Relaxed point defects in RbMgP (P4/nmm)

Each is one defect in a periodic cell, named by the atoms that it adds and removes. Nearby atoms may have rearranged, and its site needn't be the most stable one. Unless it was free, the lattice is the bulk crystal's, which may come from another functional.

Rb in place of one P atom (Mg16P15Rb17, charge +2), loosely relaxed in r2SCAN:
48
Lattice="0 8.9949 -7.9362 8.9949 0 -7.9362 -8.9949 0 -7.9362" pbc="T T T"
Rb -1.357 7.637 -20.877
Rb 1.127 5.715 -18.776
P -1.148 3.395 -17.349
P -5.599 7.848 -17.348
P -1.121 7.872 -17.193
P 3.371 7.873 -17.173
Mg 1.123 3.462 -16.13
Mg -1.132 5.613 -15.891
Mg 3.376 5.617 -15.878
Mg -3.381 7.864 -15.891
Mg 5.627 7.868 -15.877
Mg 1.122 7.819 -15.786
P 1.122 5.494 -14.5
P -3.374 5.622 -14.538
P 5.622 5.622 -14.536
Rb 1.116 1.127 -13.368
Rb -5.619 3.376 -13.005
Rb -1.126 7.867 -13.006
Rb 3.369 7.873 -13.012
Rb -1.371 3.619 -12.924
Rb 3.605 3.605 -12.943
Rb -5.38 7.626 -12.926
Rb -3.279 1.125 -10.839
Rb 5.529 1.123 -10.84
Rb 1.125 5.529 -10.839
Rb -3.374 5.622 -10.701
Rb 5.622 5.621 -10.746
Rb 1.126 1.123 -10.225
P -5.598 3.396 -9.396
P -1.148 7.847 -9.394
P 3.371 3.37 -9.256
P -1.12 3.372 -9.239
Mg -5.533 1.123 -8.192
Mg 7.78 1.126 -8.194
Mg 1.126 7.782 -8.192
Mg 5.629 3.38 -7.953
Mg 3.379 5.63 -7.954
Mg -1.176 1.121 -7.851
Mg -3.377 3.376 -7.942
Mg -1.127 5.627 -7.942
Mg 3.426 1.128 -7.849
Mg 1.128 3.426 -7.85
P -3.499 1.122 -6.565
P 1.125 1.125 -6.55
P 5.749 1.127 -6.562
P 1.127 5.75 -6.563
Rb -1.122 3.37 -5.076
Rb 1.124 1.123 -2.956

Rb in place of one P atom (Mg16P15Rb17, charge +4), relaxed in r2SCAN:
48
Lattice="0 8.9949 -7.9362 8.9949 0 -7.9362 -8.9949 0 -7.9362" pbc="T T T"
Rb -1.341 7.65 -20.883
Rb 1.127 5.809 -18.864
P -1.114 3.362 -17.26
P -5.632 7.88 -17.259
P -1.124 7.868 -17.209
P 3.372 7.872 -17.205
Mg 1.125 3.8 -16.28
Mg -3.412 3.407 -15.837
Mg -5.587 5.58 -15.839
Mg -1.159 5.661 -15.837
Mg 3.407 5.662 -15.841
Mg -3.332 7.836 -15.838
Mg 5.582 7.837 -15.84
Mg 1.125 7.863 -15.831
P 1.123 5.527 -14.486
P -3.373 5.622 -14.491
P 5.621 5.622 -14.5
Rb 1.12 1.134 -14.132
Rb -5.648 3.346 -12.974
Rb -1.097 7.898 -12.975
Rb 3.348 7.895 -12.978
Rb -1.349 3.596 -12.939
Rb 3.594 3.595 -12.944
Rb -5.403 7.649 -12.943
Rb -3.185 1.124 -10.927
Rb 5.436 1.123 -10.928
Rb 1.127 5.435 -10.927
Rb -3.373 5.623 -10.729
Rb 5.622 5.62 -10.72
Rb 1.126 1.123 -10.534
P -5.63 3.364 -9.317
P -1.121 3.371 -9.27
P 3.376 3.373 -9.273
P -1.115 7.878 -9.317
Mg -5.195 1.123 -8.341
Mg 7.443 1.123 -8.342
Mg 1.125 7.444 -8.339
Mg -1.131 1.123 -7.897
Mg 3.381 1.124 -7.897
Mg -3.332 3.406 -7.905
Mg 1.126 3.38 -7.897
Mg -1.158 5.58 -7.905
P -3.466 1.123 -6.551
P 1.125 1.125 -6.562
P 1.127 5.713 -6.55
P 5.715 1.126 -6.549
Rb -1.1 3.348 -5.042
Rb 1.125 1.122 -2.985

Rb in place of one P atom (Mg16P15Rb17, charge -2), loosely relaxed in r2SCAN:
48
Lattice="0 8.9949 -7.9362 8.9949 0 -7.9362 -8.9949 0 -7.9362" pbc="T T T"
Rb -1.678 7.366 -20.677
Rb 1.178 5.632 -18.749
P -1.176 3.478 -17.475
P -5.504 7.806 -17.493
P -1.061 7.935 -17.334
P 3.408 7.917 -17.218
Mg -1.081 5.66 -16.015
Mg -3.333 7.911 -16.017
Mg 5.681 7.894 -15.974
Mg -3.269 3.4 -15.9
Mg 3.319 5.603 -15.929
Mg -5.59 5.726 -15.905
Mg 1.149 7.918 -15.875
Mg 1.025 3.232 -15.74
P 5.603 5.61 -14.667
P -3.311 5.681 -14.602
P 1.102 5.718 -14.574
Rb 0.499 0.439 -13.269
Rb -5.535 3.462 -13.074
Rb 3.51 3.514 -13.094
Rb -1.104 7.888 -13.084
Rb 3.362 7.854 -13.115
Rb -1.211 3.583 -12.978
Rb -5.39 7.783 -12.971
Rb 5.514 1.182 -10.904
Rb 1.179 5.502 -10.909
Rb -3.362 1.186 -10.806
Rb 5.451 5.433 -10.828
Rb -3.412 5.576 -10.744
Rb 1.266 1.283 -10.385
P -1.167 7.828 -9.554
P -5.67 3.324 -9.301
P -1.08 3.413 -9.269
P 3.408 3.408 -9.123
Mg 7.954 1.189 -8.206
Mg 1.201 7.952 -8.225
Mg -3.393 3.323 -7.987
Mg -1.103 5.689 -8.03
Mg -1.078 1.152 -7.932
Mg -5.753 1.018 -7.816
Mg 3.478 1.151 -7.831
Mg 1.151 3.485 -7.826
P -3.28 1.102 -6.635
P 5.808 1.1 -6.579
P 1.181 1.184 -6.556
P 1.103 5.819 -6.58
Rb -1.143 3.375 -5.179
Rb 1.178 1.181 -2.956

Rb in place of one P atom (Mg16P15Rb17, charge +3, atomic moments summing to 0.4 μB), relaxed in r2SCAN:
48
Lattice="0 8.9949 -7.9362 8.9949 0 -7.9362 -8.9949 0 -7.9362" pbc="T T T"
Rb -1.357 7.634 -20.892
Rb 1.127 5.752 -18.827
P -1.139 3.385 -17.34
P -5.607 7.854 -17.341
P -1.122 7.87 -17.214
P 3.372 7.872 -17.203
Mg 1.126 3.599 -16.23
Mg -1.144 5.631 -15.888
Mg 3.391 5.633 -15.883
Mg -3.362 7.851 -15.888
Mg 5.61 7.853 -15.882
Mg 1.123 7.834 -15.823
P 1.123 5.49 -14.518
P -3.374 5.622 -14.537
P 5.623 5.622 -14.539
Rb 1.112 1.14 -13.612
Rb -5.632 3.363 -13.008
Rb 3.613 3.612 -12.954
Rb -1.114 7.88 -13.007
Rb 3.362 7.881 -13.012
Rb -1.372 3.62 -12.937
Rb -5.383 7.629 -12.944
Rb -3.243 1.123 -10.889
Rb 5.493 1.121 -10.889
Rb 1.125 5.493 -10.888
Rb -3.373 5.623 -10.727
Rb 5.623 5.621 -10.748
Rb 1.126 1.122 -10.362
P -5.603 3.389 -9.397
P -1.14 7.852 -9.395
P -1.12 3.371 -9.269
P 3.374 3.371 -9.278
Mg -5.398 1.123 -8.289
Mg 7.646 1.122 -8.291
Mg 1.125 7.649 -8.286
Mg 5.611 3.391 -7.95
Mg 3.392 5.61 -7.952
Mg -1.159 1.122 -7.889
Mg 3.41 1.125 -7.886
Mg -3.359 3.389 -7.947
Mg 1.127 3.408 -7.887
Mg -1.14 5.609 -7.947
P -3.5 1.122 -6.583
P 1.125 1.124 -6.575
P 5.753 1.126 -6.581
P 1.127 5.75 -6.582
Rb -1.113 3.361 -5.077
Rb 1.125 1.121 -2.973

Rb in place of one P atom (Mg16P15Rb17, charge +1, atomic moments summing to 0.4 μB), loosely relaxed in r2SCAN:
48
Lattice="0 8.9949 -7.9362 8.9949 0 -7.9362 -8.9949 0 -7.9362" pbc="T T T"
Rb -1.339 7.656 -20.912
Rb 1.133 5.683 -18.762
P -1.194 3.443 -17.428
P -5.554 7.803 -17.423
P -1.113 7.881 -17.214
P 3.376 7.867 -17.182
Mg 1.032 3.401 -16.045
Mg -1.139 5.616 -15.925
Mg 3.355 5.601 -15.885
Mg -3.377 7.857 -15.922
Mg 5.642 7.889 -15.882
Mg 1.12 7.821 -15.789
P 5.621 5.621 -14.557
P 1.107 5.535 -14.499
P -3.373 5.623 -14.547
Rb 1.112 1.129 -13.306
Rb -5.608 3.386 -12.997
Rb -1.336 3.585 -12.973
Rb 3.587 3.585 -12.979
Rb -5.414 7.663 -12.971
Rb -1.135 7.856 -12.998
Rb 3.371 7.872 -13.039
Rb -3.312 1.131 -10.824
Rb 5.56 1.117 -10.826
Rb 1.119 5.56 -10.824
Rb 5.619 5.623 -10.807
Rb -3.372 5.62 -10.691
Rb 1.126 1.124 -10.209
P -5.64 3.353 -9.335
P 3.362 3.363 -9.274
P -1.106 7.889 -9.334
P -1.124 3.376 -9.246
Mg -5.594 1.033 -8.102
Mg 7.841 1.217 -8.109
Mg 1.215 7.843 -8.106
Mg 5.627 3.388 -7.987
Mg 3.387 5.628 -7.985
Mg -1.171 1.12 -7.852
Mg 3.422 1.128 -7.851
Mg -3.391 3.354 -7.947
Mg 1.129 3.422 -7.85
Mg -1.105 5.641 -7.946
P -3.454 1.107 -6.563
P 5.706 1.143 -6.561
P 1.141 5.708 -6.56
P 1.125 1.124 -6.547
Rb -1.122 3.372 -5.101
Rb 1.125 1.122 -2.925

Rb in place of one P atom (Mg16P15Rb17, charge -1, atomic moments summing to 0.5 μB), loosely relaxed in r2SCAN:
48
Lattice="0 8.9949 -7.9362 8.9949 0 -7.9362 -8.9949 0 -7.9362" pbc="T T T"
Rb -1.671 7.339 -20.593
Rb 1.196 5.672 -18.758
P -1.222 3.521 -17.533
P -5.471 7.767 -17.536
P -1.052 7.944 -17.304
P 3.438 7.916 -17.192
Mg -1.11 5.669 -16.026
Mg -3.326 7.885 -16.024
Mg 0.991 3.304 -15.905
Mg -3.303 3.425 -15.893
Mg 3.343 5.62 -15.932
Mg -5.568 5.69 -15.894
Mg 1.153 7.902 -15.868
Mg 5.701 7.917 -15.895
P 5.606 5.608 -14.634
P -3.314 5.681 -14.571
P 1.095 5.665 -14.597
Rb 0.434 0.426 -13.369
Rb 3.409 3.41 -13.233
Rb 3.348 7.844 -13.111
Rb -1.109 7.882 -13.051
Rb -5.538 3.457 -13.031
Rb -1.188 3.6 -12.981
Rb -5.393 7.803 -12.978
Rb 5.48 1.185 -10.891
Rb 5.357 5.352 -10.909
Rb 1.187 5.474 -10.889
Rb -3.323 1.198 -10.819
Rb -3.345 5.646 -10.705
Rb 1.239 1.242 -10.38
P -1.073 7.921 -9.392
P -5.642 3.352 -9.323
P -1.078 3.437 -9.252
P 3.393 3.391 -9.129
Mg 7.889 1.302 -8.202
Mg 1.306 7.888 -8.205
Mg -5.689 0.99 -7.966
Mg -3.375 3.344 -7.993
Mg -1.078 5.702 -7.957
Mg -1.093 1.153 -7.928
Mg 3.465 1.151 -7.819
Mg 1.152 3.465 -7.818
P -3.329 1.095 -6.657
P 5.793 1.142 -6.547
P 1.165 1.165 -6.539
P 1.142 5.795 -6.548
Rb -1.15 3.353 -5.174
Rb 1.179 1.177 -2.937

Rb in place of one P atom (Mg16P15Rb17, charge -3, atomic moments summing to 1.4 μB), loosely relaxed in r2SCAN:
48
Lattice="0 8.9949 -7.9362 8.9949 0 -7.9362 -8.9949 0 -7.9362" pbc="T T T"
Rb -1.277 7.736 -20.93
Rb 1.119 5.693 -18.758
P -1.19 3.44 -17.433
P -5.552 7.799 -17.449
P -1.128 7.868 -17.187
P 3.376 7.868 -17.177
Mg -1.029 1.172 -15.895
Mg 1.076 3.274 -15.892
Mg -1.125 5.594 -15.939
Mg 3.343 5.594 -15.912
Mg -3.405 7.869 -15.949
Mg 5.651 7.903 -15.913
Mg -7.817 7.968 -15.91
Mg 1.114 7.84 -15.793
P -3.376 5.626 -14.576
P 5.614 5.631 -14.571
P 1.108 5.612 -14.529
Rb 1.149 1.086 -13.155
Rb 3.384 7.859 -13.076
Rb -5.575 3.408 -13.049
Rb -1.253 3.503 -12.99
Rb 3.506 3.519 -12.993
Rb -5.463 7.711 -13.012
Rb -1.157 7.825 -13.048
Rb 5.621 5.617 -10.86
Rb -3.283 1.122 -10.842
Rb 5.546 1.132 -10.825
Rb 1.129 5.529 -10.844
Rb -3.363 5.613 -10.735
Rb 1.104 1.15 -10.189
P -5.598 3.396 -9.425
P -1.148 7.848 -9.431
P -1.135 3.386 -9.199
P 3.376 3.377 -9.246
Mg -5.718 1.069 -7.972
Mg -3.412 3.348 -7.959
Mg 5.651 3.373 -8
Mg -1.098 5.664 -7.962
Mg 3.374 5.653 -8.012
Mg 3.406 1.135 -7.854
Mg -1.166 1.116 -7.842
Mg 1.133 3.416 -7.84
P -3.401 1.102 -6.578
P 5.634 1.139 -6.588
P 1.146 5.651 -6.573
P 1.122 1.128 -6.528
Rb -1.145 3.391 -5.141
Rb 1.126 1.122 -2.887

Mg in place of one P atom (Mg17P15Rb16, charge +1), loosely relaxed in r2SCAN:
48
Lattice="0 8.9949 -7.9362 8.9949 0 -7.9362 -8.9949 0 -7.9362" pbc="T T T"
Rb -1.25 7.757 -20.87
Rb 1.114 5.768 -18.781
P -1.16 3.399 -17.353
P -5.608 7.849 -17.346
P -1.146 7.86 -17.171
P 3.375 7.856 -17.147
Mg 1.111 3.452 -16.138
Mg -3.373 3.386 -15.876
Mg -5.618 5.631 -15.871
Mg -1.147 5.611 -15.874
Mg 3.375 5.615 -15.854
Mg -3.391 7.856 -15.867
Mg 5.617 7.86 -15.855
Mg 1.111 7.839 -15.814
P 1.114 5.503 -14.523
P -3.38 5.618 -14.504
P 5.614 5.624 -14.486
Mg 1.145 1.116 -13.982
Rb -5.616 3.387 -13.023
Rb -1.149 7.852 -13.024
Rb 3.369 7.865 -13.024
Rb -1.265 3.5 -12.919
Rb 3.493 3.502 -12.916
Rb -5.479 7.717 -12.892
Rb -3.236 1.128 -10.846
Rb 5.465 1.123 -10.843
Rb 1.109 5.472 -10.844
Rb 5.615 5.629 -10.793
Rb -3.377 5.611 -10.732
Rb 1.118 1.123 -10.4
P -5.603 3.401 -9.401
P -1.164 7.84 -9.406
P -1.146 3.385 -9.214
P 3.373 3.385 -9.232
Mg -5.536 1.124 -8.205
Mg 7.785 1.126 -8.2
Mg 1.113 7.786 -8.203
Mg -1.164 1.122 -7.879
Mg 3.394 1.127 -7.877
Mg -3.387 3.386 -7.915
Mg 1.117 3.405 -7.879
Mg -1.146 5.628 -7.917
P -3.497 1.123 -6.585
P 5.729 1.127 -6.588
P 1.118 5.741 -6.587
P 1.114 1.126 -6.539
Rb -1.14 3.382 -5.085
Rb 1.115 1.125 -2.972

Mg in place of one P atom (Mg17P15Rb16, charge -3), relaxed in r2SCAN:
48
Lattice="0 8.9949 -7.9362 8.9949 0 -7.9362 -8.9949 0 -7.9362" pbc="T T T"
Rb -1.249 7.746 -20.885
Rb 1.12 5.683 -18.77
P -1.164 3.413 -17.364
P -5.579 7.827 -17.368
P -1.134 7.861 -17.217
P 3.38 7.867 -17.22
Mg -1.115 5.601 -15.922
Mg 3.36 5.605 -15.927
Mg -3.395 7.879 -15.921
Mg 1.123 7.872 -15.858
Mg 5.64 7.885 -15.926
Mg -1.055 1.124 -15.816
Mg 1.124 3.305 -15.813
Mg -7.87 7.939 -15.815
P -3.373 5.623 -14.565
P 5.623 5.622 -14.565
P 1.127 5.682 -14.539
Mg 1.123 1.125 -13.973
Rb -5.61 3.385 -13.083
Rb -1.134 7.861 -13.082
Rb 3.372 7.872 -13.075
Rb -1.24 3.488 -12.944
Rb 3.498 3.505 -12.948
Rb -5.511 7.756 -12.946
Rb -3.309 1.118 -10.835
Rb 5.563 1.131 -10.836
Rb -3.373 5.622 -10.835
Rb 1.131 5.557 -10.832
Rb 5.624 5.619 -10.824
Rb 1.124 1.122 -10.52
P -5.573 3.419 -9.455
P -1.171 7.822 -9.456
P -1.128 3.376 -9.283
P 3.385 3.381 -9.281
Mg -3.39 3.359 -7.991
Mg 5.644 3.364 -7.984
Mg -1.11 5.638 -7.991
Mg 3.365 5.642 -7.986
Mg -5.692 1.124 -7.879
Mg -1.124 1.122 -7.92
Mg 3.373 1.126 -7.92
Mg 1.127 3.371 -7.921
P -3.316 1.126 -6.6
P 1.124 1.124 -6.561
P 5.562 1.122 -6.601
P 1.123 5.56 -6.602
Rb -1.124 3.372 -5.139
Rb 1.126 1.124 -2.817

Mg in place of one Rb atom (Mg17P16Rb15, charge +1), loosely relaxed in r2SCAN:
48
Lattice="0 8.9949 -7.9362 8.9949 0 -7.9362 -8.9949 0 -7.9362" pbc="T T T"
Rb -1.033 7.988 -20.944
Rb 1.103 5.698 -18.777
P -1.167 3.398 -17.331
P -5.623 7.853 -17.326
P -1.026 8.003 -17.258
P 3.244 7.97 -17.263
Mg 1.101 3.362 -15.972
Mg -1.127 5.604 -15.908
Mg 3.334 5.601 -15.912
Mg -3.421 7.889 -15.902
Mg 5.617 7.889 -15.917
Mg 1.114 7.78 -15.762
P 1.095 1.125 -14.656
P -3.39 5.626 -14.596
P 5.605 5.619 -14.606
P 1.104 5.567 -14.512
Rb -1.036 3.26 -13.012
Rb 3.221 3.253 -12.993
Rb -5.595 3.415 -13.019
Rb -1.188 7.82 -13.004
Rb 3.4 7.832 -13.026
Rb -5.77 7.988 -12.997
Rb -3.322 1.123 -10.843
Rb 5.521 1.127 -10.838
Rb 1.107 5.545 -10.842
Rb -3.396 5.618 -10.846
Rb 5.6 5.624 -10.849
Mg 1.002 1.123 -9.532
P -5.623 3.391 -9.392
P -1.164 7.848 -9.396
P -1.026 3.242 -9.321
P 3.246 3.275 -9.326
Mg -5.662 1.126 -8.035
Mg 7.854 1.125 -8.039
Mg -3.422 3.354 -7.971
Mg 5.616 3.359 -7.977
Mg -1.124 5.641 -7.976
Mg 3.337 5.643 -7.972
Mg 1.101 7.883 -8.034
Mg 3.428 1.125 -7.856
Mg -1.252 1.124 -7.792
Mg 1.116 3.463 -7.827
P -3.462 1.127 -6.565
P 1.102 1.124 -6.611
P 5.647 1.124 -6.585
P 1.1 5.676 -6.575
Rb -1.186 3.425 -5.075
Rb 1.102 1.125 -2.955

One P vacancy (Mg36P35Rb36, charge +3), relaxed in r2SCAN:
107
Lattice="0 13.4923 -7.9362 13.4923 0 -7.9362 -13.4923 0 -7.9362" pbc="T T T"
Rb -1.225 12.266 -20.916
Rb 3.474 12.266 -20.916
Rb -3.388 10.104 -18.704
Rb 1.124 10.114 -18.706
P -1.128 7.855 -17.234
P 3.377 7.856 -17.234
P -5.637 12.365 -17.234
P -1.127 12.365 -17.246
P 3.376 12.366 -17.247
P 7.885 12.365 -17.234
Mg 1.124 3.68 -16.108
Mg -5.638 5.635 -15.866
Mg -7.857 7.854 -15.866
Mg -3.387 7.886 -15.866
Mg 1.124 7.885 -15.883
Mg 5.636 7.886 -15.866
Mg -5.606 10.105 -15.866
Mg -1.126 10.12 -15.867
Mg 3.375 10.121 -15.867
Mg 7.855 10.105 -15.866
Mg -3.372 12.366 -15.867
Mg 1.125 12.356 -15.866
Mg 5.62 12.366 -15.866
Mg -3.425 3.415 -15.842
Mg -1.167 5.673 -15.842
Mg 3.415 5.674 -15.842
Mg -10.077 10.067 -15.842
Mg -7.819 12.325 -15.842
Mg 10.067 12.325 -15.843
P -3.334 1.123 -14.483
P -7.874 5.618 -14.496
P -3.383 5.63 -14.49
P 1.124 5.582 -14.483
P 5.63 5.629 -14.491
P -7.861 10.109 -14.49
P -3.371 10.121 -14.497
P 1.125 10.101 -14.5
P 5.619 10.12 -14.497
P 10.111 10.111 -14.492
P -12.369 10.158 -14.483
Rb -5.629 3.397 -13.006
Rb 7.878 3.396 -13.006
Rb -1.227 3.474 -12.979
Rb 3.474 3.474 -12.978
Rb -10.095 7.863 -13.006
Rb -5.622 7.87 -13.009
Rb -1.15 7.878 -13.006
Rb 3.397 7.878 -13.007
Rb 7.87 7.87 -13.01
Rb 12.343 7.863 -13.006
Rb -5.614 12.342 -13.007
Rb 7.863 12.342 -13.006
Rb -1.131 12.361 -13.025
Rb 3.379 12.362 -13.025
Rb -7.75 1.125 -10.901
Rb -12.367 5.742 -10.901
Rb 1.124 9.999 -10.902
Rb -3.378 1.124 -10.77
Rb 5.626 1.125 -10.771
Rb -7.86 5.632 -10.799
Rb -3.388 5.638 -10.768
Rb 1.125 5.626 -10.771
Rb 5.638 5.638 -10.767
Rb 10.111 5.631 -10.799
Rb -7.854 10.104 -10.768
Rb -3.383 10.11 -10.799
Rb 5.631 10.111 -10.799
Rb 1.125 1.125 -10.672
P -10.146 3.347 -9.281
P 12.395 3.346 -9.282
P -5.637 3.377 -9.298
P -1.126 3.376 -9.311
P 3.375 3.376 -9.311
P 7.886 3.376 -9.298
P -5.621 7.871 -9.306
P -1.127 7.885 -9.298
P 3.376 7.886 -9.298
P 7.871 7.871 -9.305
P -1.099 12.393 -9.281
P 3.346 12.395 -9.282
Mg -9.812 1.124 -8.171
Mg 12.061 1.124 -8.172
Mg 1.124 12.06 -8.172
Mg -5.607 1.124 -7.947
Mg -1.135 1.125 -7.929
Mg 3.384 1.125 -7.929
Mg 7.856 1.124 -7.946
Mg -7.819 3.415 -7.906
Mg -3.372 3.375 -7.931
Mg 1.125 3.384 -7.929
Mg 5.62 3.375 -7.931
Mg -5.606 5.636 -7.93
Mg -1.127 5.62 -7.93
Mg 3.375 5.62 -7.931
Mg -3.387 7.854 -7.93
Mg 1.125 7.856 -7.946
Mg -1.167 10.066 -7.907
P -3.391 1.124 -6.563
P 1.125 1.124 -6.577
P 5.64 1.124 -6.563
P -3.372 5.619 -6.561
P 1.124 5.64 -6.563
P -7.91 1.124 -6.547
Rb -1.13 3.379 -5.089
Rb 3.379 3.379 -5.089
Rb -3.493 1.124 -2.965
Rb 1.125 1.125 -2.952

P in place of one Mg atom (Mg35P37Rb36, charge +3), relaxed in r2SCAN:
108
Lattice="0 13.4923 -7.9362 13.4923 0 -7.9362 -13.4923 0 -7.9362" pbc="T T T"
Rb -1.133 12.339 -20.936
Rb 3.373 12.312 -20.876
Rb -3.369 10.105 -18.733
Rb 1.118 10.098 -18.706
P -5.639 12.363 -17.252
P -1.133 12.367 -17.25
P 7.881 12.368 -17.252
P 3.373 7.794 -17.225
P -1.122 7.864 -17.244
P 3.374 12.354 -17.239
P -10.119 12.729 -17.08
Mg -3.38 3.388 -15.875
Mg 1.066 3.432 -15.872
Mg -1.149 5.648 -15.873
Mg -7.854 7.862 -15.87
Mg -3.372 7.87 -15.873
Mg 1.109 7.877 -15.87
Mg 5.638 7.878 -15.871
Mg -5.595 10.093 -15.874
Mg -1.125 10.118 -15.873
Mg 3.374 10.113 -15.855
Mg 7.872 10.119 -15.873
Mg -7.811 12.309 -15.873
Mg -3.365 12.352 -15.875
Mg 1.121 12.363 -15.873
Mg 5.627 12.363 -15.874
Mg 10.112 12.351 -15.877
Mg 3.373 5.695 -15.722
Mg -10.119 10.044 -15.721
P 1.485 1.123 -14.667
P -3.297 1.123 -14.522
P -7.871 5.63 -14.495
P -3.366 5.619 -14.503
P 1.118 5.602 -14.492
P 5.628 5.603 -14.494
P -12.375 10.137 -14.494
P -7.864 10.138 -14.494
P -3.379 10.12 -14.503
P 1.125 10.108 -14.496
P 5.622 10.108 -14.496
P 10.125 10.12 -14.503
Rb -5.601 3.379 -13.04
Rb -1.132 3.4 -13
Rb 7.879 3.402 -13
Rb -10.119 7.829 -12.971
Rb -5.607 7.865 -13.013
Rb -1.139 7.874 -13.013
Rb 3.374 7.91 -12.972
Rb 7.886 7.874 -13.012
Rb 12.353 7.865 -13.011
Rb -5.614 12.34 -13
Rb -1.146 12.361 -13.041
Rb 3.374 12.385 -13.046
Rb 7.892 12.361 -13.041
Rb 3.372 3.428 -12.94
Rb -7.816 1.125 -10.87
Rb -3.332 1.124 -10.839
Rb 1.143 1.124 -10.764
Rb 5.606 1.124 -10.764
Rb -12.396 5.629 -10.81
Rb -7.841 5.631 -10.811
Rb -3.368 5.637 -10.798
Rb 1.119 5.643 -10.771
Rb 5.629 5.644 -10.77
Rb 10.116 5.638 -10.798
Rb -7.864 10.099 -10.77
Rb -3.377 10.105 -10.797
Rb 1.096 10.111 -10.809
Rb 5.652 10.113 -10.809
P -5.639 3.381 -9.316
P -1.133 3.373 -9.315
P 3.373 3.386 -9.303
P 7.881 3.374 -9.315
P 12.387 3.379 -9.315
P -5.622 7.866 -9.308
P -1.121 7.876 -9.308
P 3.374 7.947 -9.289
P 7.871 7.877 -9.307
P -1.106 12.361 -9.317
P -10.118 3.015 -9.143
Mg -5.546 1.125 -8.089
Mg 12.294 1.123 -8.088
Mg -1.129 1.124 -7.956
Mg 7.877 1.124 -7.957
P -10.119 1.125 -7.937
Mg 3.374 1.124 -7.937
Mg -7.81 3.433 -7.937
Mg -3.365 3.389 -7.939
Mg 1.12 3.378 -7.937
Mg 5.627 3.377 -7.937
Mg -5.595 5.648 -7.936
Mg -1.125 5.622 -7.937
Mg 3.374 5.627 -7.918
Mg 7.872 5.622 -7.937
Mg -3.372 7.87 -7.937
Mg 1.109 7.863 -7.934
Mg -1.151 10.092 -7.937
Mg 1.065 12.308 -7.938
P -8.231 1.125 -6.73
P -3.448 1.125 -6.584
P 1.112 1.124 -6.571
P 5.636 1.124 -6.571
P -3.378 5.62 -6.566
P 1.125 5.632 -6.559
Rb -1.145 3.379 -5.104
Rb 3.373 3.355 -5.111
Rb -3.412 1.123 -2.902
Rb 1.07 1.125 -2.933

One P vacancy (Mg36P35Rb36, charge +2, atomic moments summing to 0.2 μB), relaxed in r2SCAN:
107
Lattice="0 13.4923 -7.9362 13.4923 0 -7.9362 -13.4923 0 -7.9362" pbc="T T T"
Rb -1.189 12.302 -20.936
Rb 3.439 12.3 -20.936
Rb -3.387 10.105 -18.718
Rb 1.125 10.111 -18.719
P -1.126 12.366 -17.253
P 3.375 12.367 -17.254
P -1.123 7.857 -17.242
P 3.374 7.857 -17.24
P -5.635 12.369 -17.242
P 7.884 12.369 -17.24
Mg 1.124 3.552 -16.018
Mg -3.403 3.397 -15.861
Mg -1.148 5.652 -15.861
Mg 3.397 5.651 -15.859
Mg -3.38 7.88 -15.875
Mg 1.124 7.88 -15.88
Mg 5.63 7.879 -15.873
Mg -10.095 10.089 -15.861
Mg -5.612 10.112 -15.875
Mg -1.123 10.119 -15.873
Mg 3.372 10.12 -15.873
Mg 7.861 10.111 -15.872
Mg -7.84 12.344 -15.861
Mg 10.089 12.343 -15.859
Mg -3.373 12.369 -15.873
Mg 1.125 12.359 -15.872
Mg 5.621 12.369 -15.872
P -3.341 1.123 -14.497
P -7.873 5.619 -14.506
P -3.376 5.624 -14.502
P 1.124 5.589 -14.496
P 5.623 5.623 -14.501
P -7.868 10.116 -14.503
P -3.372 10.12 -14.506
P 1.125 10.107 -14.499
P 5.62 10.12 -14.505
P 10.117 10.116 -14.5
P -12.369 10.151 -14.497
Rb -5.626 3.386 -13.018
Rb -1.192 3.439 -12.999
Rb 3.438 3.437 -12.999
Rb 7.875 3.385 -13.016
Rb -10.106 7.867 -13.017
Rb -5.623 7.87 -13.017
Rb -1.139 7.875 -13.018
Rb 3.385 7.874 -13.016
Rb 7.87 7.87 -13.016
Rb 12.355 7.867 -13.016
Rb -5.617 12.353 -13.018
Rb -1.128 12.365 -13.03
Rb 3.376 12.366 -13.029
Rb 7.867 12.355 -13.016
Rb -7.815 1.125 -10.856
Rb -12.367 5.677 -10.856
Rb 1.124 10.063 -10.857
Rb -3.381 1.125 -10.783
Rb 5.629 1.124 -10.783
Rb -7.867 5.626 -10.796
Rb -3.387 5.637 -10.782
Rb 1.124 5.629 -10.784
Rb 5.636 5.636 -10.784
Rb 10.119 5.624 -10.798
Rb -7.856 10.106 -10.782
Rb -3.376 10.116 -10.797
Rb 5.624 10.119 -10.799
Rb 1.124 1.124 -10.723
P -10.141 3.352 -9.291
P -5.635 3.374 -9.304
P -1.126 3.375 -9.318
P 3.375 3.374 -9.318
P 7.884 3.373 -9.306
P 12.391 3.351 -9.292
P -5.621 7.871 -9.31
P -1.124 7.884 -9.303
P 3.373 7.884 -9.306
P 7.871 7.871 -9.311
P -1.103 12.389 -9.29
P 3.351 12.391 -9.292
Mg -9.94 1.124 -8.082
Mg 12.189 1.124 -8.083
Mg 1.125 12.188 -8.083
Mg -5.612 1.124 -7.943
Mg -1.133 1.125 -7.936
Mg 3.382 1.125 -7.935
Mg 7.861 1.125 -7.943
Mg -7.84 3.397 -7.923
Mg -3.372 3.372 -7.936
Mg 1.125 3.382 -7.935
Mg 5.621 3.372 -7.938
Mg -5.613 5.63 -7.937
Mg -1.123 5.621 -7.936
Mg 3.372 5.621 -7.938
Mg 7.861 5.629 -7.939
Mg -3.381 7.861 -7.937
Mg 1.125 7.861 -7.943
Mg 5.629 7.861 -7.939
Mg -1.149 10.089 -7.923
P -7.903 1.123 -6.56
P -3.385 1.124 -6.563
P 1.125 1.125 -6.579
P 5.634 1.125 -6.562
P -3.372 5.62 -6.569
P 1.125 5.634 -6.562
Rb -1.126 3.376 -5.093
Rb 3.376 3.376 -5.094
Rb -3.429 1.124 -2.92
Rb 1.125 1.125 -2.931
